Relaxed crystal structures

Zn3FeSe4 (P-4m2), relaxed in r2SCAN:
{"group": "P-4m2", "cell": {"a": 3.982, "c": 11.455}, "sites": [["Fe", "1a", 0, 0, 0], ["Zn", "2f", 0.5, 0.5, 0.2509], ["Zn", "1d", 0, 0, 0.5], ["Se", "2g", 0, 0.5, 0.1257], ["Se", "2g", 0, 0.5, 0.6245]]}

Cd3FeSe4 (P-4m2), relaxed in r2SCAN:
{"group": "P-4m2", "cell": {"a": 4.283, "c": 11.89}, "sites": [["Fe", "1a", 0, 0, 0], ["Cd", "2f", 0.5, 0.5, 0.2377], ["Cd", "1d", 0, 0, 0.5], ["Se", "2g", 0, 0.5, 0.105], ["Se", "2g", 0, 0.5, 0.6312]]}

Zn3FeS4 (P-4m2), relaxed in r2SCAN:
{"group": "P-4m2", "cell": {"a": 3.784, "c": 10.892}, "sites": [["Fe", "1a", 0, 0, 0], ["Zn", "2f", 0.5, 0.5, 0.2504], ["Zn", "1d", 0, 0, 0.5], ["S", "2g", 0, 0.5, 0.1251], ["S", "2g", 0, 0.5, 0.6247]]}

Zn3FeSe4 (Cm), relaxed in r2SCAN:
{"group": "Cm", "cell": {"a": 6.961, "b": 3.984, "c": 13.29, "beta": 99.36}, "sites": [["Fe", "2a", 0, 0, 0], ["Zn", "2a", 0.7588, 0, 0.2511], ["Zn", "2a", 0.5069, 0, 0.5005], ["Zn", "2a", 0.2521, 0, 0.75], ["Se", "2a", 0.0722, 0, 0.1877], ["Se", "2a", 0.8198, 0, 0.4382], ["Se", "2a", 0.5651, 0, 0.6877], ["Se", "2a", 0.3129, 0, 0.9376]]}

Zn3FeTe4 (P-4m2), relaxed in r2SCAN:
{"group": "P-4m2", "cell": {"a": 4.297, "c": 12.337}, "sites": [["Fe", "1a", 0, 0, 0], ["Zn", "2f", 0.5, 0.5, 0.2505], ["Zn", "1d", 0, 0, 0.5], ["Te", "2g", 0, 0.5, 0.1249], ["Te", "2g", 0, 0.5, 0.6248]]}

HgZn2FeS4 (P-4m2), relaxed in r2SCAN:
{"group": "P-4m2", "cell": {"a": 3.855, "c": 11.286}, "sites": [["Fe", "1a", 0, 0, 0], ["Zn", "2f", 0.5, 0.5, 0.2363], ["Hg", "1d", 0, 0, 0.5], ["S", "2g", 0, 0.5, 0.1178], ["S", "2g", 0, 0.5, 0.6472]]}

KFeAs2 (Cm), relaxed in r2SCAN:
{"group": "Cm", "cell": {"a": 5.716, "b": 24.965, "c": 5.445, "beta": 92.65}, "sites": [["K", "4b", 0, 0.1129, 0], ["K", "4b", 0.0002, 0.3858, 0.5], ["Fe", "4b", 0.2495, 0.2481, 0.2393], ["Fe", "4b", 0.2507, 0.2519, 0.761], ["As", "2a", 0.1901, 0, 0.3298], ["As", "2a", 0.2688, 0, 0.7863], ["As", "2a", 0.6903, 0, 0.8246], ["As", "2a", 0.7677, 0, 0.2914], ["As", "4b", 0.0001, 0.1947, 0.5001], ["As", "4b", 0.0001, 0.3086, 0.0001]]}

Zn3FeTeSe3 (Pmm2), relaxed in r2SCAN:
{"group": "Pmm2", "cell": {"a": 4.107, "b": 4.092, "c": 11.482}, "sites": [["Fe", "1a", 0, 0, 0], ["Te", "1b", 0, 0.5, 0.1414], ["Zn", "1d", 0.5, 0.5, 0.2826], ["Se", "1c", 0.5, 0, 0.4039], ["Zn", "1a", 0, 0, 0.5229], ["Se", "1b", 0, 0.5, 0.6439], ["Zn", "1d", 0.5, 0.5, 0.7627], ["Se", "1c", 0.5, 0, 0.8843]]}

Zn3FeSe3S (Pmm2), relaxed in r2SCAN:
{"group": "Pmm2", "cell": {"a": 3.928, "b": 3.929, "c": 11.336}, "sites": [["Fe", "1a", 0, 0, 0], ["Se", "1b", 0, 0.5, 0.1291], ["Zn", "1d", 0.5, 0.5, 0.2576], ["Se", "1c", 0.5, 0, 0.3852], ["Zn", "1a", 0, 0, 0.5128], ["S", "1b", 0, 0.5, 0.6275], ["Zn", "1d", 0.5, 0.5, 0.7425], ["Se", "1c", 0.5, 0, 0.8709]]}

Zn3FeSe3S (Pmm2), relaxed in HSE06:
{"group": "Pmm2", "cell": {"a": 3.974, "b": 3.975, "c": 11.41}, "sites": [["Fe", "1a", 0, 0, 0], ["Se", "1b", 0, 0.5, 0.1312], ["Zn", "1d", 0.5, 0.5, 0.2588], ["Se", "1c", 0.5, 0, 0.3857], ["Zn", "1a", 0, 0, 0.5126], ["S", "1b", 0, 0.5, 0.6269], ["Zn", "1d", 0.5, 0.5, 0.7414], ["Se", "1c", 0.5, 0, 0.8689]]}
